Relaxed point defects in Sb2AsS2 (C2/m)

Each is one defect in a periodic cell, named by the atoms that it adds and removes. Nearby atoms may have rearranged, and its site needn't be the most stable one. Unless it was free, the lattice is the bulk crystal's, which may come from another functional.

One interstitial As atom (As11S20Sb20, charge -3), loosely relaxed in r2SCAN+rVV10:
51
Lattice="10.892 0 -0.1349 5.446 -9.878 -0.0674 -5.3515 0 -11.3523" pbc="T T T"
S 9.79 -7.879 -10.752
S 4.058 -1.939 -10.774
S -1.39 -3.853 -10.61
Sb 1.462 -1.886 -10.569
S -1.395 -0.197 -10.642
Sb 1.59 -9.762 -10.471
Sb 6.962 -3.75 -10.466
S 4.636 -7.186 -10.419
Sb 7.292 -7.781 -10.337
As 4.045 -5.098 -10.292
Sb 1.51 -5.694 -10.052
S 7.233 -9.77 -8.471
S 7.293 -5.862 -8.533
S 7.207 -1.904 -8.511
S 1.836 -7.777 -8.443
S 1.735 -3.785 -8.308
Sb 9.583 -9.87 -7.752
Sb 9.661 -5.887 -7.732
Sb 4.209 -7.913 -7.576
Sb 4.215 -3.883 -7.583
Sb -1.305 -1.92 -7.63
As 9.361 -7.872 -5.925
As 9.359 -3.895 -5.929
As 3.895 -5.877 -5.794
As 3.852 -1.897 -5.786
As 12.306 -9.86 -5.695
As 6.93 -7.848 -5.688
As -1.615 -0.021 -5.718
As 1.475 -5.883 -5.586
As 6.941 -3.912 -5.624
As 1.446 -1.951 -5.579
Sb 6.613 -9.816 -3.857
Sb 12.106 -7.854 -3.903
Sb 6.72 -5.908 -3.818
Sb 6.652 -1.931 -3.769
Sb 1.252 -3.921 -3.725
S 9.09 -1.797 -3.278
S 3.563 -0.06 -3.216
S 3.63 -7.833 -3.085
S 9.104 -5.979 -3.128
S 3.656 -3.993 -3.1
Sb 9.463 -8.076 -1.515
Sb 14.865 -9.868 -1.401
Sb 9.459 -3.775 -1.268
Sb 3.991 -5.891 -1.206
S 12.391 -9.844 -1.096
Sb 4.021 -2.067 -1.097
S 12.453 -5.853 -0.986
S 6.882 -3.737 -0.983
S 7.083 -7.837 -0.913
S 1.413 -1.939 -0.881

One interstitial S atom (As10S21Sb20, charge +2), loosely relaxed in r2SCAN+rVV10:
51
Lattice="10.892 0 -0.1349 5.446 -9.878 -0.0674 -5.3515 0 -11.3523" pbc="T T T"
S 3.985 -9.866 -10.588
S 9.42 -7.941 -10.647
S 4.011 -5.932 -10.648
S 3.989 -1.939 -10.644
S -1.465 -3.945 -10.501
Sb 1.556 -1.879 -10.503
Sb 1.601 -6.082 -10.434
Sb 6.992 -3.96 -10.437
Sb 7.008 -7.906 -10.252
Sb -3.883 -0.035 -10.156
S 2.381 -3.936 -8.666
S 7.207 -5.936 -8.508
S 7.177 -1.952 -8.505
S 1.805 -7.886 -8.435
S 1.775 -0.012 -8.423
Sb 9.605 -5.944 -7.854
Sb 9.631 -9.866 -7.8
Sb 4.2 -7.911 -7.685
Sb -1.321 -1.927 -7.716
Sb 4.79 -3.99 -7.38
S 1.176 -3.908 -7.088
As 9.342 -3.942 -6.066
As 9.424 -7.89 -5.971
As 4.024 -6.016 -5.776
As 4.05 -1.907 -5.82
As -1.499 -0.018 -5.803
As 7.006 -7.866 -5.67
As 6.979 -0.002 -5.621
As 1.595 -5.954 -5.487
As 6.979 -3.954 -5.545
As 1.668 -2.024 -5.501
Sb 6.705 -9.782 -3.839
Sb 12.172 -7.983 -3.801
Sb 6.702 -5.964 -3.774
Sb 6.68 -1.946 -3.776
Sb 1.288 -3.979 -3.633
S 9.094 -9.846 -3.082
S 9.13 -5.931 -3.116
S 9.103 -1.965 -3.133
S 3.669 -7.923 -2.976
S 3.68 -3.957 -2.99
Sb 9.414 -7.869 -1.259
Sb 9.346 -3.941 -1.326
Sb 9.374 -0.018 -1.266
Sb 3.877 -1.94 -1.163
Sb 3.896 -5.902 -1.116
S 6.948 -7.873 -0.989
S 12.362 -5.901 -0.998
S 6.921 -3.948 -1.002
S 6.915 -0.014 -0.991
S 1.458 -1.954 -0.86

One interstitial S atom (As10S21Sb20, charge +4), loosely relaxed in r2SCAN+rVV10:
51
Lattice="10.892 0 -0.1349 5.446 -9.878 -0.0674 -5.3515 0 -11.3523" pbc="T T T"
S 9.437 -7.849 -10.78
S -1.477 -3.9 -10.698
Sb 6.971 -3.796 -10.655
S 4.011 -1.753 -10.738
S 3.991 -9.832 -10.593
Sb 7.025 -7.908 -10.554
S 4.07 -5.908 -10.622
Sb 1.649 -5.941 -10.45
Sb 1.578 -1.891 -10.276
Sb 1.58 -9.854 -10.158
S 7.49 -5.762 -8.697
S 7.199 -9.772 -8.583
S 7.22 -1.978 -8.558
S 2.15 -3.74 -8.453
S 1.758 -7.895 -8.4
Sb 9.595 -9.735 -7.864
S 4.078 -3.201 -7.94
Sb 9.865 -5.85 -7.733
Sb -1.278 -1.981 -7.698
Sb 4.072 -8.076 -7.55
Sb 5.638 -5.302 -7.079
As 9.383 -7.823 -5.997
As 9.481 -3.907 -5.96
As 3.901 -1.854 -5.992
As 1.49 -1.922 -5.695
As -1.634 -0.18 -5.737
As 6.84 -0.02 -5.718
As 6.997 -7.733 -5.609
As 1.464 -5.771 -5.637
As 7.129 -3.91 -5.381
As 3.759 -6.489 -5.293
Sb 11.793 -7.83 -4.097
Sb 6.659 -9.848 -3.916
Sb 1.231 -3.823 -3.774
Sb 6.607 -1.799 -3.716
Sb 6.81 -5.928 -3.567
S 3.468 -7.739 -3.352
S 9.03 -9.796 -3.152
S 9.21 -5.885 -3.073
S 3.657 -3.833 -3.139
S 9.013 -1.966 -3.129
Sb 3.857 -5.757 -1.306
Sb 9.372 -3.927 -1.327
Sb 3.901 -1.891 -1.266
Sb 9.395 -7.873 -1.163
S 12.335 -5.83 -1.15
Sb 9.366 -0.004 -1.231
S 12.348 -9.755 -1.136
S 6.945 -7.758 -0.966
S 6.961 -3.949 -0.951
S 1.463 -1.88 -0.958

One interstitial S atom (As10S21Sb20, charge -2), relaxed in r2SCAN+rVV10:
51
Lattice="10.892 0 -0.1349 5.446 -9.878 -0.0674 -5.3515 0 -11.3523" pbc="T T T"
S 4.057 -1.883 -10.69
S 9.644 -7.87 -10.623
Sb 1.585 -5.836 -10.621
S -1.415 -0.021 -10.588
S 4.376 -4.831 -10.521
Sb 7.048 -3.954 -10.453
S -1.259 -3.934 -10.501
Sb 7.076 -7.773 -10.402
S 4.429 -6.844 -10.329
Sb 1.663 -1.927 -10.189
Sb 1.621 -9.801 -10.126
S 7.248 -5.909 -8.505
S 1.767 -7.944 -8.374
S 1.795 -3.808 -8.385
S 7.287 -1.816 -8.417
S 1.848 -0.033 -8.39
Sb 9.655 -5.909 -7.788
Sb 4.152 -7.963 -7.583
Sb 4.166 -3.885 -7.613
Sb 4.217 -0.021 -7.636
Sb -1.245 -1.891 -7.526
As 9.365 -7.876 -5.942
As 9.351 -3.941 -5.947
As 3.893 -5.905 -5.848
As 3.889 -1.942 -5.784
As 3.873 -9.869 -5.701
As 12.329 -9.817 -5.691
As 6.951 -7.856 -5.655
As 6.937 -3.924 -5.666
As 1.49 -5.905 -5.572
As 1.472 -1.941 -5.573
Sb 6.57 -1.927 -3.868
Sb 6.62 -9.827 -3.842
Sb 12.153 -7.854 -3.839
Sb 6.735 -5.888 -3.804
Sb 1.275 -3.922 -3.748
S 9.032 -1.791 -3.33
S 9.131 -5.917 -3.15
S 3.645 -7.833 -3.081
S 3.657 -3.954 -3.074
S 3.571 -0.062 -3.1
Sb 14.753 -9.736 -1.51
Sb 9.429 -3.735 -1.524
Sb 9.461 -8.067 -1.309
Sb 3.872 -2.085 -1.325
S 12.368 -9.818 -1.106
S 6.983 -3.931 -1.054
S 7.037 -7.818 -0.969
S 1.468 -2.021 -0.941
S 12.468 -5.854 -0.822
Sb 4.293 -5.896 -0.703

One interstitial S atom (As10S21Sb20, charge -4), loosely relaxed in r2SCAN+rVV10:
51
Lattice="10.892 0 -0.1349 5.446 -9.878 -0.0674 -5.3515 0 -11.3523" pbc="T T T"
S 3.982 -1.494 -10.872
S 4.034 -6.328 -10.83
Sb 1.366 -9.811 -10.698
S 9.457 -7.908 -10.747
S -1.479 -0.045 -10.66
S -0.875 -4.126 -10.604
Sb 7 -7.844 -10.491
Sb 1.522 -1.788 -10.499
Sb 1.621 -5.757 -10.212
Sb 7.387 -3.865 -10.177
S 4.971 -3.858 -9.859
S 7.204 -9.808 -8.537
S 7.358 -5.89 -8.454
S 2.012 -3.958 -8.478
S 1.781 -7.816 -8.408
S 7.341 -1.997 -8.397
Sb 4.131 -0.06 -7.764
Sb 4.114 -7.885 -7.657
Sb 9.741 -5.979 -7.741
Sb -1.163 -1.974 -7.593
Sb 4.367 -4.082 -7.318
As 9.389 -7.981 -5.954
As 9.466 -3.976 -5.916
As 3.921 -9.873 -5.842
As 3.871 -1.917 -5.816
As 6.937 -0.078 -5.651
As 6.975 -7.951 -5.6
As 3.878 -6.101 -5.609
As 1.461 -5.967 -5.584
As 7.037 -3.989 -5.613
As 1.47 -2.018 -5.565
Sb 12.052 -7.951 -3.909
Sb 6.812 -5.951 -3.787
Sb 6.809 -2.02 -3.768
Sb 1.256 -3.999 -3.74
Sb 1.226 -0.059 -3.679
S 3.584 -7.756 -3.276
S 9.179 -5.999 -3.144
S 3.67 -3.966 -3.088
S 9.181 -1.962 -3.146
S 3.647 -0.218 -3.104
Sb 14.826 -9.742 -1.441
Sb 9.398 -8.006 -1.338
S 6.886 -8.065 -1.175
Sb 3.976 -5.856 -1.228
Sb 3.995 -1.893 -1.124
S 12.167 -9.795 -1.044
S 12.422 -5.864 -1.009
Sb 9.649 -3.915 -0.99
S 1.423 -1.901 -0.889
S 7.186 -3.891 -0.827

One interstitial S atom (As10S21Sb20, charge +1, atomic moments summing to 0.6 μB), loosely relaxed in r2SCAN+rVV10:
51
Lattice="10.892 0 -0.1349 5.446 -9.878 -0.0674 -5.3515 0 -11.3523" pbc="T T T"
S 9.454 -7.939 -10.656
S 4.036 -5.938 -10.654
S 4.056 -1.943 -10.71
S 3.992 -9.876 -10.584
Sb 1.621 -1.891 -10.499
Sb 1.621 -6.055 -10.42
Sb 7.008 -3.969 -10.395
S -1.45 -3.938 -10.446
Sb 7.041 -7.907 -10.256
Sb -3.888 -0.025 -10.165
S 2.39 -3.886 -8.746
S 7.23 -5.976 -8.486
S 7.106 -1.925 -8.501
S 1.821 -7.884 -8.447
S 1.805 -0.027 -8.439
Sb 9.633 -5.963 -7.793
Sb -1.36 -1.921 -7.759
Sb 4.209 -7.904 -7.669
Sb 4.199 -0.011 -7.689
Sb 4.715 -4.003 -7.378
S 1.001 -3.751 -7.319
As 9.311 -3.926 -6.073
As 9.395 -7.921 -5.924
As 3.946 -6.016 -5.761
As 3.992 -1.94 -5.804
As -1.507 -0.019 -5.801
As 12.423 -9.845 -5.656
As 6.979 -7.905 -5.638
As 1.507 -5.997 -5.487
As 6.955 -3.957 -5.544
As 1.593 -2.042 -5.507
Sb 6.695 -9.828 -3.796
Sb 12.197 -7.936 -3.768
Sb 6.705 -5.974 -3.762
Sb 6.695 -1.936 -3.771
Sb 1.279 -4.017 -3.665
S 9.121 -1.974 -3.156
S 9.133 -5.949 -3.128
S 9.07 -9.875 -3.041
S 3.728 -7.852 -3
S 3.674 -3.964 -2.993
Sb 14.873 -9.872 -1.353
Sb 9.379 -3.935 -1.336
Sb 9.432 -7.876 -1.243
Sb 3.919 -5.909 -1.133
Sb 3.887 -1.949 -1.15
S 6.981 -7.849 -0.965
S 12.389 -5.909 -0.973
S 6.953 -3.934 -1.019
S 6.971 -0.015 -1.006
S 1.47 -1.986 -0.827

Sb in place of one S atom (As10S19Sb21, charge +1), loosely relaxed in r2SCAN+rVV10:
50
Lattice="10.892 0 -0.1349 5.446 -9.878 -0.0674 -5.3515 0 -11.3523" pbc="T T T"
S 4.063 -9.872 -10.63
S 9.473 -7.915 -10.634
S 4.078 -5.979 -10.619
S 4.068 -1.977 -10.632
S -1.458 -4.08 -10.496
Sb 7.031 -3.953 -10.39
Sb 1.636 -1.985 -10.364
Sb 7.049 -7.893 -10.298
Sb -3.792 -0.073 -10.262
Sb 1.641 -5.975 -10.227
S 7.28 -9.871 -8.528
S 7.269 -5.919 -8.508
S 7.28 -1.982 -8.549
S 1.848 -7.885 -8.44
S 2.049 -3.99 -8.405
Sb 9.675 -9.805 -7.838
Sb 9.695 -5.881 -7.849
Sb 4.247 -7.905 -7.699
Sb -1.205 -1.977 -7.698
Sb 4.402 -3.978 -7.527
As 9.387 -7.832 -6.039
As 9.404 -3.948 -6.005
As 3.791 -1.811 -5.864
As -1.514 -0.023 -5.866
As 3.987 -5.98 -5.792
As 6.965 -7.832 -5.75
As 1.381 -1.996 -5.684
As 1.56 -5.913 -5.609
As 7.009 -3.956 -5.62
As 6.98 -0.024 -5.641
Sb 6.627 -9.838 -3.974
Sb 12.17 -7.892 -3.911
Sb 6.761 -5.944 -3.812
Sb 1.277 -3.945 -3.786
Sb 6.849 -1.993 -3.785
Sb 3.991 -0.24 -3.533
S 9.167 -5.901 -3.103
S 3.69 -3.977 -3.053
S 9.239 -1.959 -3.117
S 3.669 -7.921 -3.03
Sb 14.85 -9.821 -1.304
Sb 9.414 -3.842 -1.288
Sb 3.897 -5.919 -1.164
Sb 3.988 -2.029 -1.248
Sb 9.361 -7.721 -1.147
S 6.96 -7.872 -0.968
S 12.363 -5.95 -1.025
S 7.002 -3.947 -0.945
S 1.56 -1.973 -0.877
S 6.976 -0.045 -0.932

Sb in place of one S atom (As10S19Sb21, charge +3), loosely relaxed in r2SCAN+rVV10:
50
Lattice="10.892 0 -0.1349 5.446 -9.878 -0.0674 -5.3515 0 -11.3523" pbc="T T T"
S 9.479 -7.887 -10.604
S 4.049 -6.043 -10.636
S -1.399 -3.875 -10.557
S 4.077 -1.961 -10.554
S -1.401 -0.023 -10.544
Sb 7.025 -3.905 -10.355
Sb 1.641 -2.026 -10.363
Sb 7.054 -7.872 -10.32
Sb 1.611 -6.015 -10.245
Sb -3.818 -0.043 -10.188
S 7.215 -9.796 -8.529
S 7.328 -5.872 -8.515
S 2.045 -4.076 -8.455
S 7.273 -1.968 -8.487
S 1.852 -7.897 -8.415
Sb 9.591 -9.803 -7.923
Sb 4.285 -7.829 -7.718
Sb 9.705 -5.889 -7.688
Sb -1.176 -2.031 -7.674
Sb 4.391 -4.021 -7.536
As 4.003 -9.876 -5.989
As 3.692 -1.859 -5.997
As 9.306 -7.996 -5.919
As 9.35 -3.931 -5.902
As 6.89 -7.767 -5.765
As 3.951 -5.976 -5.762
As 1.315 -2.095 -5.75
As 12.499 -9.849 -5.614
As 1.526 -5.938 -5.552
As 6.942 -3.921 -5.572
Sb 6.306 -9.862 -4.206
Sb 12.24 -7.876 -3.799
Sb 6.725 -5.923 -3.77
Sb 4.227 -0.347 -3.832
Sb 1.29 -3.953 -3.741
Sb 6.904 -1.923 -3.742
S 9.146 -5.875 -3.096
S 3.71 -3.943 -3.062
S 3.742 -7.919 -2.995
S 9.306 -1.956 -3.044
Sb 3.92 -5.953 -1.263
Sb 9.417 -3.9 -1.313
Sb 14.885 -9.869 -1.159
Sb 9.343 -7.78 -1.133
S 12.402 -5.878 -1.055
Sb 3.87 -2.057 -1.099
S 6.945 -7.93 -0.977
S 6.984 -3.886 -0.948
S 6.995 -0.058 -0.913
S 1.46 -1.967 -0.847

Sb in place of one S atom (As10S19Sb21, charge +5), loosely relaxed in r2SCAN+rVV10:
50
Lattice="10.892 0 -0.1349 5.446 -9.878 -0.0674 -5.3515 0 -11.3523" pbc="T T T"
S 4.062 -6.01 -10.637
S -1.365 -3.787 -10.594
S 9.501 -7.916 -10.535
S 4.08 -1.959 -10.53
S -1.371 -0.021 -10.526
Sb 7.031 -3.881 -10.354
Sb 7.068 -7.874 -10.343
Sb 1.613 -5.95 -10.335
Sb 1.646 -1.981 -10.319
Sb 1.655 -9.853 -10.236
S 7.333 -5.854 -8.472
S 2.038 -4.051 -8.489
S 7.325 -1.957 -8.494
S 1.74 -0.001 -8.46
S 1.839 -7.874 -8.44
Sb 4.132 -0.004 -7.928
Sb 4.268 -7.754 -7.837
Sb 9.709 -5.885 -7.7
Sb -1.146 -2.097 -7.734
Sb 4.347 -4.028 -7.514
As 4.034 -9.855 -6.156
As 9.278 -8.069 -5.974
As 3.734 -1.843 -5.955
As 9.389 -3.915 -5.879
As 3.936 -6.008 -5.779
As 12.594 -9.834 -5.707
As 6.889 -7.78 -5.704
As 6.966 -3.946 -5.6
As 1.386 -2.109 -5.575
As 1.51 -5.924 -5.547
Sb 5.97 -9.828 -4.25
Sb 12.316 -7.928 -3.86
Sb 6.918 -1.897 -3.855
Sb 4.347 -0.154 -3.9
Sb 6.799 -5.896 -3.731
Sb 1.307 -4.001 -3.641
S 9.224 -5.913 -3.128
S 3.776 -7.915 -2.972
S 3.736 -3.995 -3.029
S 9.243 -1.934 -3.041
Sb 3.954 -5.959 -1.25
Sb 9.406 -3.952 -1.345
Sb 9.384 -7.807 -1.098
Sb 3.806 -2.06 -1.127
S 6.98 -7.941 -1.011
S 12.438 -5.918 -1.009
S 6.973 -3.937 -1.02
Sb 9.442 -0.003 -1.017
S 1.411 -1.988 -0.867
S 6.994 -0.015 -0.893

Sb in place of one S atom (As10S19Sb21, charge +7), relaxed in r2SCAN+rVV10:
50
Lattice="10.892 0 -0.1349 5.446 -9.878 -0.0674 -5.3515 0 -11.3523" pbc="T T T"
S 4.064 -6.044 -10.661
S 9.477 -7.889 -10.563
Sb 1.613 -5.965 -10.362
S -1.349 -3.949 -10.43
Sb 7.001 -3.922 -10.391
S 4.097 -1.897 -10.437
S -1.368 -0.023 -10.412
Sb 1.636 -9.851 -10.303
Sb 7.036 -7.919 -10.347
Sb 1.661 -1.986 -10.312
S 7.155 -9.839 -8.512
S 1.776 -7.871 -8.473
S 7.249 -5.914 -8.488
S 1.961 -4.082 -8.519
S 7.259 -1.993 -8.516
Sb 9.562 -9.742 -8.032
Sb 4.175 -7.843 -7.838
Sb 4.329 -4.216 -7.796
Sb -1.246 -2.12 -7.776
Sb 9.584 -5.946 -7.705
As 3.905 -1.98 -6.313
As -1.593 -0.011 -6.097
As 3.978 -5.993 -5.867
As 9.455 -3.945 -5.915
As 12.425 -9.833 -5.714
As 9.259 -8.136 -5.747
As 6.88 -7.661 -5.706
As 1.588 -5.832 -5.558
As 7.048 -3.833 -5.634
As 1.736 -1.847 -5.252
Sb 5.659 -9.511 -4.203
Sb 3.788 -0.647 -4.017
Sb 12.307 -7.825 -3.916
Sb 6.851 -5.76 -3.794
Sb 6.93 -1.88 -3.785
Sb 1.54 -3.988 -3.544
S 9.268 -5.867 -3.097
S 3.788 -7.933 -2.998
S 9.287 -1.923 -3.049
S 3.929 -3.954 -2.95
Sb 9.436 -3.925 -1.349
Sb 9.418 -7.776 -1.165
S 7.02 -7.991 -1.063
Sb 4.021 -5.944 -1.147
S 12.48 -5.87 -1.071
S 7.014 -3.914 -0.995
Sb 9.441 -0.036 -1.004
Sb 3.993 -2.08 -0.878
S 1.564 -2.011 -0.85
S 7.003 -0.024 -0.916

Sb in place of one S atom (As10S19Sb21, charge -1), loosely relaxed in r2SCAN+rVV10:
50
Lattice="10.892 0 -0.1349 5.446 -9.878 -0.0674 -5.3515 0 -11.3523" pbc="T T T"
S 9.472 -7.926 -10.687
S 3.998 -1.969 -10.625
S -1.378 -0.011 -10.539
Sb 7.046 -7.895 -10.362
S 4.03 -5.807 -10.41
S -1.431 -4.08 -10.441
Sb 7.06 -3.95 -10.361
Sb 1.564 -1.997 -10.331
Sb -3.792 -0.028 -10.266
Sb 1.62 -5.975 -10.246
S 7.296 -9.872 -8.532
S 7.28 -5.966 -8.503
S 7.298 -1.982 -8.517
S 1.854 -7.927 -8.426
S 1.766 -3.888 -8.431
Sb 9.689 -5.946 -7.823
Sb 4.193 -3.951 -7.841
Sb 4.259 -7.912 -7.731
Sb -1.189 -1.981 -7.661
Sb 4.239 -0.014 -7.723
As 9.381 -7.897 -5.995
As 3.993 -5.891 -5.963
As 9.434 -3.98 -5.994
As 3.935 -2.009 -5.932
As -1.485 -0.008 -5.844
As 6.959 -7.88 -5.723
As 7.024 -3.959 -5.696
As 1.59 -5.899 -5.616
As 1.515 -1.984 -5.637
As 7.007 -0.007 -5.647
Sb 6.665 -9.87 -3.913
Sb 12.245 -7.874 -3.916
Sb 6.728 -5.927 -3.872
Sb 1.304 -3.935 -3.78
Sb 6.802 -2.011 -3.838
Sb 9.425 -9.86 -3.387
S 9.121 -5.907 -3.093
S 9.186 -2.021 -3.094
S 3.736 -7.887 -3.048
S 3.7 -3.943 -3.023
Sb 14.84 -9.855 -1.361
Sb 9.424 -7.867 -1.315
Sb 9.38 -3.953 -1.188
Sb 4.001 -1.94 -1.246
S 12.417 -9.872 -1.064
Sb 3.942 -5.876 -1.121
S 12.412 -5.925 -1.016
S 6.997 -7.88 -0.908
S 6.961 -3.956 -0.925
S 1.575 -1.993 -0.856

Sb in place of one S atom (As10S19Sb21, charge +4, atomic moments summing to 0.5 μB), loosely relaxed in r2SCAN+rVV10:
50
Lattice="10.892 0 -0.1349 5.446 -9.878 -0.0674 -5.3515 0 -11.3523" pbc="T T T"
S 9.503 -7.909 -10.567
S 4.058 -6.013 -10.629
S -1.372 -3.84 -10.583
S 4.084 -1.962 -10.551
S -1.377 -0.017 -10.527
Sb 7.073 -7.872 -10.355
Sb 7.041 -3.889 -10.362
Sb 1.608 -5.963 -10.318
Sb 1.648 -1.99 -10.324
Sb 1.652 -9.874 -10.233
S 7.204 -9.851 -8.534
S 7.344 -5.854 -8.509
S 2.041 -4.052 -8.476
S 7.327 -1.969 -8.495
S 1.857 -7.883 -8.437
Sb 9.583 -9.847 -7.943
Sb 4.291 -7.767 -7.811
Sb 9.715 -5.894 -7.686
Sb -1.136 -2.095 -7.713
Sb 4.363 -4.002 -7.518
As 4.017 -9.864 -6.119
As 9.269 -8.043 -5.942
As 9.381 -3.936 -5.881
As 3.716 -1.84 -5.949
As 3.945 -5.988 -5.784
As 12.554 -9.839 -5.676
As 6.868 -7.761 -5.745
As 1.353 -2.103 -5.657
As 1.517 -5.928 -5.565
As 6.963 -3.945 -5.594
Sb 6.024 -9.839 -4.269
Sb 4.352 -0.209 -3.863
Sb 12.283 -7.895 -3.846
Sb 6.915 -1.921 -3.822
Sb 6.768 -5.916 -3.745
Sb 1.298 -3.984 -3.697
S 9.188 -5.906 -3.11
S 3.76 -7.912 -2.992
S 3.726 -3.975 -3.05
S 9.261 -1.947 -3.043
Sb 3.946 -5.954 -1.271
Sb 9.418 -3.937 -1.327
Sb 14.897 -9.875 -1.107
Sb 9.376 -7.798 -1.097
Sb 3.841 -2.074 -1.111
S 6.975 -7.928 -0.988
S 12.429 -5.915 -1.031
S 6.989 -3.924 -0.978
S 1.442 -1.974 -0.875
S 7.006 -0.023 -0.898

As in place of one Sb atom (As11S20Sb19, charge -2), loosely relaxed in r2SCAN+rVV10:
50
Lattice="10.892 0 -0.1349 5.446 -9.878 -0.0674 -5.3515 0 -11.3523" pbc="T T T"
As 1.459 -9.85 -10.828
S 9.482 -7.985 -10.621
S 4.008 -5.982 -10.593
S -1.325 -0.012 -10.604
Sb 6.998 -7.987 -10.506
S -1.435 -3.898 -10.484
S 4.031 -1.913 -10.534
Sb 1.545 -1.878 -10.413
Sb 7.062 -3.892 -10.163
Sb 1.616 -5.954 -10.138
S 7.229 -9.865 -8.533
S 7.292 -5.888 -8.501
S 1.849 -3.969 -8.459
S 7.224 -1.987 -8.479
S 1.779 -7.874 -8.436
Sb 9.651 -9.869 -7.884
Sb 4.149 -7.892 -7.772
Sb 9.682 -5.915 -7.789
Sb 4.242 -3.971 -7.702
Sb -1.279 -1.973 -7.685
As 9.423 -7.915 -6.005
As 9.432 -3.94 -5.965
As 3.965 -9.865 -5.934
As 3.965 -5.936 -5.892
As 3.979 -1.951 -5.939
As 7.009 -3.947 -5.676
As 7.017 -7.927 -5.649
As 1.546 -5.933 -5.604
As 1.576 -1.96 -5.588
As 7.016 -0.01 -5.632
Sb 12.24 -7.897 -3.886
Sb 6.723 -5.92 -3.872
Sb 1.283 -3.947 -3.79
Sb 6.827 -1.993 -3.8
Sb 1.379 -0.011 -3.718
S 9.206 -2.063 -3.162
S 3.742 -7.844 -3.096
S 9.108 -5.951 -3.087
S 3.662 -3.96 -3.042
S 3.785 -0.025 -3.031
Sb 3.894 -5.936 -1.37
Sb 9.353 -3.996 -1.407
Sb 9.492 -8.046 -1.123
S 12.402 -5.973 -1.071
S 6.983 -8.075 -0.954
S 6.963 -3.902 -0.98
Sb 4.03 -1.891 -1.005
S 12.4 -9.867 -0.948
S 1.535 -1.789 -0.86
Sb 9.625 -0.027 -0.865

As in place of one S atom (As11S19Sb20, charge -1), relaxed in r2SCAN+rVV10:
50
Lattice="10.892 0 -0.1349 5.446 -9.878 -0.0674 -5.3515 0 -11.3523" pbc="T T T"
S 9.474 -7.927 -10.693
S 4.011 -1.98 -10.622
S -1.377 -0.016 -10.551
S 4.049 -5.833 -10.482
S -1.404 -4.064 -10.467
Sb 7.052 -7.906 -10.36
Sb 7.087 -3.96 -10.363
Sb 1.646 -5.974 -10.268
Sb 1.584 -2.006 -10.31
Sb -3.79 -0.028 -10.262
S 7.284 -5.966 -8.492
S 7.312 -1.979 -8.514
S 1.858 -0.001 -8.457
S 1.872 -7.927 -8.435
S 1.801 -3.907 -8.422
Sb 9.687 -5.958 -7.805
Sb 4.213 -3.95 -7.775
Sb 4.265 -7.924 -7.707
Sb 4.248 -0.019 -7.706
Sb -1.187 -1.985 -7.645
As 9.395 -7.912 -5.966
As 9.425 -3.984 -5.979
As 3.981 -5.915 -5.925
As 3.953 -2.003 -5.899
As -1.485 -0.016 -5.818
As 6.978 -7.92 -5.672
As 7.012 -3.967 -5.682
As 6.996 -0.013 -5.665
As 1.57 -5.921 -5.611
As 1.535 -1.972 -5.597
Sb 12.206 -7.899 -3.922
Sb 6.724 -5.938 -3.859
Sb 1.289 -3.951 -3.78
Sb 6.757 -2.002 -3.846
Sb 1.304 -0.007 -3.76
As 9.327 -9.867 -3.294
S 3.701 -7.904 -3.054
S 9.118 -5.935 -3.107
S 9.144 -2.013 -3.108
S 3.683 -3.946 -3.039
Sb 14.825 -9.867 -1.378
Sb 9.417 -7.955 -1.389
Sb 3.977 -1.885 -1.313
Sb 9.386 -3.972 -1.191
Sb 3.94 -5.875 -1.127
S 12.406 -9.876 -1.04
S 12.41 -5.92 -1.008
S 6.997 -7.892 -0.922
S 6.965 -3.962 -0.928
S 1.561 -1.997 -0.864

S in place of one Sb atom (As10S21Sb19, charge +1), relaxed in r2SCAN+rVV10:
50
Lattice="10.892 0 -0.1349 5.446 -9.878 -0.0674 -5.3515 0 -11.3523" pbc="T T T"
S 9.546 -7.904 -10.699
S 4.06 -5.933 -10.598
S -1.386 -3.947 -10.559
S 4.082 -1.97 -10.625
S -1.401 -0.014 -10.561
Sb 7.132 -7.843 -10.431
Sb 1.669 -2.072 -10.357
Sb 7.091 -3.897 -10.334
Sb 1.642 -5.997 -10.248
Sb -3.82 -0.014 -10.231
S 7.3 -5.905 -8.534
S 7.298 -1.962 -8.505
S 7.437 -9.849 -8.382
S 1.861 -7.927 -8.436
S 1.857 -3.934 -8.444
Sb 9.685 -5.997 -7.816
Sb 4.269 -7.905 -7.723
Sb 4.245 -3.885 -7.716
Sb -1.191 -1.988 -7.658
S 3.854 -0.01 -7.471
As 9.345 -8.027 -5.992
As 9.422 -3.999 -5.98
As 3.974 -5.903 -5.913
As 3.897 -1.883 -5.859
As -1.477 -0.009 -5.831
As 6.946 -7.914 -5.665
As 7.01 -3.933 -5.678
As 7.001 -0.001 -5.669
As 1.562 -5.946 -5.619
As 1.489 -1.956 -5.592
Sb 12.222 -7.916 -3.899
Sb 6.735 -5.907 -3.868
Sb 6.676 -9.87 -3.813
Sb 1.286 -3.971 -3.805
Sb 6.798 -1.962 -3.819
S 9.096 -9.86 -3.127
S 3.716 -7.897 -3.065
S 9.117 -5.927 -3.104
S 3.694 -3.935 -3.098
S 9.182 -1.995 -3.116
Sb 14.849 -9.869 -1.352
Sb 9.384 -7.889 -1.284
Sb 3.969 -5.92 -1.204
Sb 9.428 -3.928 -1.231
Sb 3.931 -1.935 -1.225
S 12.436 -9.867 -1.046
S 12.425 -5.957 -0.992
S 6.967 -7.877 -0.924
S 6.991 -3.914 -0.913
S 1.516 -1.968 -0.893
